Relaxed surfaces of Co2NbGa (Fm-3m)

Miller indices refer to the conventional cell with roughly a = 5.9 Å. A slab's termination, or an adsorbate's site, needn't be the most stable one. Unless it was free, the lattice is the bulk crystal's, which may come from another functional.

A (110) slab (10 Co, 5 Ga and 5 Nb atoms, net moment 8.8 μB), relaxed in r2SCAN:
20
Lattice="4.1886 0 0 0 5.9236 0 0 0 23.1573" pbc="T T F"
Ga 0 2.962 7.333
Nb 0 0 7.394
Co 2.094 1.517 7.506
Co 2.094 4.406 7.506
Co 0 1.446 9.445
Co 0 4.477 9.445
Ga 2.094 0 9.486
Nb 2.094 2.962 9.485
Nb 0 0 11.579
Co 2.094 1.469 11.579
Ga 0 2.962 11.579
Co 2.094 4.455 11.579
Ga 2.094 0 13.672
Co 0 1.446 13.712
Nb 2.094 2.962 13.672
Co 0 4.477 13.712
Co 2.094 1.517 15.651
Co 2.094 4.406 15.651
Nb 0 0 15.764
Ga 0 2.962 15.824

A (331) slab (32 Co, 16 Ga and 16 Nb atoms, net moment 31.9 μB), relaxed in r2SCAN:
64
Lattice="8.3773 0 0 2.0943 9.1289 0 0 0 25.6518" pbc="T T F"
Ga 4.191 2.833 7.551
Co 2.171 1.363 7.813
Co 6.211 1.379 7.82
Nb 2.089 9.05 8.135
Nb 6.295 9.079 8.149
Co 4.183 7.633 8.482
Co 8.379 7.6 8.503
Ga 2.115 6.174 8.692
Ga 6.265 6.192 8.729
Co 8.379 4.871 9.143
Co 4.193 4.802 9.18
Nb 2.075 3.376 9.359
Nb 6.302 3.379 9.374
Co 8.378 1.902 9.598
Co 4.189 1.865 9.837
Ga 2.097 0.472 10.123
Ga 6.284 0.469 10.129
Co 2.098 8.176 10.392
Co 6.284 8.166 10.451
Nb 4.19 6.725 10.809
Nb 8.378 6.705 10.794
Co 2.104 5.276 11.11
Co 6.274 5.271 11.155
Ga 8.375 3.823 11.44
Ga 4.192 3.83 11.479
Co 2.104 2.417 11.761
Co 6.274 2.424 11.786
Nb 8.375 0.977 12.118
Nb 4.192 0.959 12.18
Co 4.18 8.666 12.484
Co 8.387 8.665 12.483
Ga 2.086 7.209 12.814
Ga 6.291 7.205 12.837
Co 4.198 5.748 13.168
Co 8.367 5.75 13.169
Nb 2.091 4.326 13.472
Nb 6.285 4.308 13.534
Co 4.179 2.868 13.89
Co 8.387 2.861 13.866
Ga 2.09 1.455 14.173
Ga 6.286 1.462 14.212
Co 0.009 0.014 14.497
Co 4.178 0.009 14.542
Nb 4.187 7.689 14.843
Nb 8.376 7.709 14.858
Co 2.093 6.248 15.201
Co 6.279 6.238 15.259
Ga 4.186 4.813 15.529
Ga 8.376 4.816 15.523
Co 2.094 3.42 15.815
Co 6.283 3.383 16.054
Nb 4.208 1.91 16.292
Nb 8.358 1.907 16.278
Co 6.281 0.414 16.509
Co 2.09 0.483 16.472
Ga 2.112 8.222 16.923
Ga 6.262 8.24 16.96
Co 8.376 6.814 17.149
Co 4.194 6.781 17.17
Nb 2.082 5.335 17.503
Nb 6.288 5.364 17.517
Co 4.112 3.922 17.839
Co 8.449 3.906 17.831
Ga 2.092 2.452 18.101

A (111) slab (12 Co, 6 Ga and 6 Nb atoms, net moment 12.5 μB), relaxed in r2SCAN:
24
Lattice="4.1886 0 0 0 7.2549 0 0 0 25.04" pbc="T T F"
Ga 0 2.393 7.55
Co 0 4.759 8.348
Co 2.094 1.252 8.362
Nb 0 0.005 9.107
Nb 2.094 3.636 9.071
Co 2.094 6.059 9.853
Co 0 2.405 10.042
Ga 2.094 1.199 10.835
Ga 0 4.842 10.822
Co 2.094 3.631 11.645
Co 0 7.245 11.64
Nb 0 2.418 12.52
Nb 2.094 6.046 12.52
Co 2.094 1.206 13.395
Co 0 4.846 13.4
Ga 2.094 3.637 14.205
Ga 0 7.25 14.218
Co 0 2.431 14.998
Co 2.094 6.033 15.187
Nb 0 4.832 15.933
Nb 2.094 1.201 15.969
Co 0 0.077 16.692
Co 2.094 3.584 16.678
Ga 0 2.444 17.49

A (211) slab (18 Co, 9 Ga and 9 Nb atoms, net moment 15 μB), relaxed in r2SCAN:
36
Lattice="4.1886 0 0 0 10.26 0 0 0 24.4532" pbc="T T F"
Ga 2.094 8.654 7.443
Co 2.094 0.901 7.547
Nb 2.094 3.501 7.504
Co 2.094 6.129 7.521
Co 0 2.592 8.54
Ga 0 5.153 8.501
Co 0 7.685 8.507
Nb 0 0.01 8.558
Ga 2.094 1.718 9.847
Co 2.094 4.25 9.769
Nb 2.094 6.854 9.79
Co 2.094 9.435 9.851
Co 0 0.84 11.004
Nb 0 3.416 11.03
Co 0 5.973 11.006
Ga 0 8.544 10.987
Nb 2.094 0 12.227
Co 2.094 2.564 12.228
Ga 2.094 5.13 12.227
Co 2.094 7.696 12.225
Co 0 4.287 13.447
Nb 0 6.844 13.423
Co 0 9.42 13.449
Ga 0 1.716 13.466
Co 2.094 0.825 14.602
Ga 2.094 8.542 14.606
Nb 2.094 3.406 14.663
Co 2.094 6.01 14.684
Co 0 2.575 15.947
Co 0 7.668 15.913
Nb 0 10.25 15.895
Ga 0 5.107 15.952
Co 2.094 4.131 16.933
Nb 2.094 6.759 16.949
Co 2.094 9.359 16.906
Ga 2.094 1.606 17.01
